Relaxed structures: P-3m1 Ti2O(01-11) on F-43m ZnS(110)

5 cells of Ti2O(01-11) on 4 of ZnS(110), with [5-1-4-3] along [1-1-1]; the film is strained by +3.0% and −1.4% in the plane and +0.0% along its normal. The learned potential PET-MAD placed the film on the substrate, for up to three pairs of terminations. DFT then relaxed up to 6 Å on each side of the interface, with the rest of the substrate held and the rest of the film rigid, and the same atoms of each slab alone.

The interface (30 O, 40 S, 60 Ti and 40 Zn atoms), relaxed in r2SCAN+rVV10:
170
Lattice="7.595 5.3705 0 -7.595 5.3705 0 0 0 44.8" pbc="T T F"
S -3.799 4.121 6.946
S -0.002 4.121 6.946
S 3.796 4.121 6.946
S -0.002 9.491 6.946
Zn -1.902 3.067 7.512
Zn 1.896 3.067 7.512
Zn -1.902 8.438 7.512
Zn 1.896 8.438 7.512
Zn -3.796 5.366 8.887
Zn 0.002 5.366 8.887
Zn 3.799 5.366 8.887
Zn 0.002 10.737 8.887
S -1.898 1.343 8.988
S 1.9 1.343 8.988
S -1.898 6.714 8.988
S 1.9 6.714 8.988
S -3.796 4.047 10.845
S 0.001 4.047 10.845
S 3.799 4.047 10.845
S 0.001 9.418 10.845
Zn -1.898 2.696 10.894
Zn 1.9 2.696 10.894
Zn -1.898 8.066 10.894
Zn 1.9 8.066 10.894
Zn 0 0 12.765
S -1.899 1.343 12.765
S 1.899 1.343 12.765
Zn -3.798 5.37 12.765
Zn 0 5.37 12.765
Zn 3.798 5.371 12.765
S -1.899 6.713 12.765
S 1.899 6.713 12.765
Zn -1.899 2.685 14.664
Zn 1.899 2.685 14.664
S -3.798 4.028 14.664
S 0 4.028 14.664
S 3.798 4.028 14.664
Zn -1.899 8.056 14.664
Zn 1.899 8.056 14.664
S 0 9.398 14.664
Zn 0 0 16.563
S -1.899 1.343 16.563
S 1.899 1.343 16.563
Zn -3.798 5.37 16.563
Zn 0 5.37 16.563
Zn 3.798 5.371 16.563
S -1.899 6.713 16.563
S 1.899 6.713 16.563
Zn -1.899 2.685 18.461
Zn 1.899 2.685 18.461
S -3.798 4.028 18.461
S 0 4.028 18.461
S 3.798 4.028 18.461
Zn -1.899 8.056 18.461
Zn 1.899 8.056 18.461
S 0 9.398 18.461
Zn -3.799 5.457 20.297
S 1.902 6.683 20.308
S 5.691 6.683 20.309
S 1.873 1.358 20.375
Zn 3.797 5.328 20.413
Zn 0.009 5.357 20.379
S -1.875 6.728 20.375
Zn -0.011 10.728 20.379
Zn -1.862 2.782 22.075
S -3.8 4.019 22.102
Zn 1.857 8.153 22.074
Zn 1.919 2.635 22.334
S 0.061 4.038 22.31
S 3.795 3.996 22.338
Zn -1.924 8.005 22.334
S -0.065 9.408 22.309
S -1.972 1.453 23.917
S 1.966 6.825 23.917
Zn -3.803 4.832 24.216
S -5.631 6.532 24.161
S -1.971 6.531 24.161
Zn 0.197 5.244 24.309
Zn 7.393 5.241 24.309
Zn 3.793 5.323 24.263
Ti -3.804 6.541 26.15
Ti 2.211 6.487 26.264
Ti 5.371 6.487 26.264
Ti 0.871 1.147 26.391
Ti -0.883 6.519 26.39
O -0.72 2.559 26.545
O 0.705 7.929 26.544
O 3.79 7.855 26.511
O 2.315 2.646 26.635
O -2.329 8.017 26.634
Ti -5.322 3.976 26.666
Ti -2.291 3.975 26.666
Ti 0.752 4.024 26.763
Ti 3.789 4.087 26.777
Ti -0.768 9.396 26.763
Ti -0.756 2.265 28.609
Ti 2.291 2.268 28.643
Ti -2.307 7.639 28.643
Ti 0.74 7.636 28.608
Ti 3.79 7.614 28.561
O -5.32 3.778 28.718
O -2.291 3.778 28.718
O 0.754 3.8 28.783
O 3.789 3.804 28.792
O -0.771 9.171 28.784
Ti -6.821 5.302 28.936
Ti -3.806 5.308 28.868
Ti -0.79 5.303 28.936
Ti 2.259 5.325 28.951
Ti 5.32 5.325 28.951
Ti -2.296 3.468 30.839
Ti 2.28 8.839 30.839
Ti 0.742 3.473 30.867
Ti 3.789 3.482 30.882
Ti -0.758 8.844 30.867
O -6.842 4.973 31.02
O -3.806 4.968 30.991
O -0.77 4.973 31.02
O 2.266 4.971 31.025
O 5.312 4.971 31.025
Ti -0.768 1.107 31.172
Ti -5.325 6.477 31.172
Ti -2.287 6.477 31.172
Ti 0.751 6.477 31.172
Ti 3.788 6.477 31.172
Ti -3.806 4.642 33.127
Ti -0.767 4.642 33.127
Ti 2.271 4.642 33.127
Ti 5.309 4.642 33.127
Ti 0.751 10.013 33.127
O -0.768 0.782 33.273
O -5.325 6.152 33.273
O -2.287 6.152 33.273
O 0.751 6.152 33.273
O 3.789 6.152 33.273
Ti -2.287 2.298 33.419
Ti 0.751 2.298 33.419
Ti -3.806 7.669 33.419
Ti -0.768 7.669 33.419
Ti 2.27 7.669 33.419
Ti -5.325 5.81 35.357
Ti -2.287 5.81 35.357
Ti 0.751 5.81 35.357
Ti 3.789 5.81 35.357
Ti 6.827 5.81 35.357
O -2.287 1.927 35.485
O 0.751 1.927 35.485
O -3.806 7.298 35.485
O -0.768 7.298 35.485
O 2.27 7.298 35.485
Ti -3.805 3.436 35.676
Ti -0.767 3.436 35.676
Ti 2.271 3.436 35.676
Ti -2.286 8.806 35.676
Ti 0.752 8.806 35.676
Ti -2.29 1.761 37.532
Ti 0.748 1.761 37.532
Ti -3.809 7.132 37.532
Ti -0.771 7.132 37.532
Ti 2.267 7.132 37.532
Ti -5.323 4.624 37.812
Ti -2.285 4.624 37.812
Ti 0.753 4.624 37.812
Ti 3.791 4.624 37.812
Ti -0.766 9.994 37.812
O -3.806 3.244 37.888
O -0.768 3.244 37.888
O 2.27 3.244 37.888
O -2.287 8.615 37.888
O 0.751 8.615 37.888

The strained slab of P-3m1 Ti2O(01-11) alone (30 O and 60 Ti atoms), relaxed in r2SCAN+rVV10:
90
Lattice="7.595 5.3705 0 -7.595 5.3705 0 0 0 25.6" pbc="T T F"
O -0.773 2.55 7.033
O 2.265 2.55 7.033
O -2.292 7.92 7.033
O 0.746 7.92 7.033
O 3.784 7.92 7.033
Ti 0.747 1.138 7.119
Ti -3.81 6.509 7.119
Ti -0.772 6.509 7.119
Ti 2.266 6.509 7.119
Ti 5.304 6.509 7.119
Ti -5.33 3.991 7.402
Ti -2.292 3.991 7.402
Ti 0.746 3.991 7.401
Ti 3.784 3.991 7.401
Ti -0.773 9.361 7.402
Ti -0.773 2.334 9.253
Ti 2.265 2.334 9.253
Ti -2.292 7.704 9.253
Ti 0.746 7.705 9.253
Ti 3.784 7.704 9.253
O -5.33 3.827 9.444
O -2.292 3.827 9.444
O 0.746 3.827 9.444
O 3.784 3.827 9.444
O -0.773 9.197 9.444
Ti -6.849 5.341 9.586
Ti -3.811 5.341 9.586
Ti -0.773 5.341 9.586
Ti 2.265 5.341 9.586
Ti 5.303 5.341 9.586
Ti -2.292 3.489 11.52
Ti 0.746 3.489 11.52
Ti 3.784 3.489 11.52
Ti -0.773 8.859 11.52
Ti 2.265 8.859 11.52
O -6.849 4.997 11.673
O -3.811 4.997 11.673
O -0.773 4.997 11.673
O 2.265 4.997 11.673
O 5.303 4.997 11.673
Ti -0.774 1.133 11.822
Ti -5.331 6.503 11.822
Ti -2.293 6.503 11.822
Ti 0.745 6.503 11.822
Ti 3.783 6.503 11.822
Ti -3.811 4.668 13.777
Ti -0.773 4.668 13.777
Ti 2.265 4.668 13.777
Ti 5.303 4.668 13.777
Ti 0.746 10.039 13.777
O -0.773 0.808 13.923
O -5.33 6.178 13.923
O -2.292 6.178 13.923
O 0.746 6.178 13.923
O 3.784 6.178 13.923
Ti -2.292 2.325 14.069
Ti 0.746 2.325 14.069
Ti -3.811 7.695 14.069
Ti -0.773 7.695 14.069
Ti 2.265 7.695 14.069
Ti -5.33 5.837 16.007
Ti -2.292 5.837 16.007
Ti 0.746 5.837 16.007
Ti 3.784 5.837 16.007
Ti 6.822 5.837 16.007
O -2.292 1.953 16.135
O 0.746 1.953 16.135
O -3.811 7.324 16.135
O -0.773 7.324 16.135
O 2.265 7.324 16.135
Ti -3.81 3.462 16.326
Ti -0.772 3.462 16.326
Ti 2.266 3.462 16.326
Ti -2.291 8.832 16.326
Ti 0.747 8.832 16.326
Ti -2.295 1.788 18.182
Ti 0.743 1.788 18.182
Ti -3.814 7.158 18.182
Ti -0.776 7.158 18.182
Ti 2.262 7.158 18.182
O -3.811 3.271 18.538
O -0.773 3.271 18.538
O 2.265 3.271 18.538
Ti -5.328 4.65 18.462
Ti -2.29 4.65 18.462
Ti 0.748 4.65 18.462
Ti 3.786 4.65 18.462
O -2.292 8.641 18.538
O 0.746 8.641 18.538
Ti -0.771 10.02 18.462
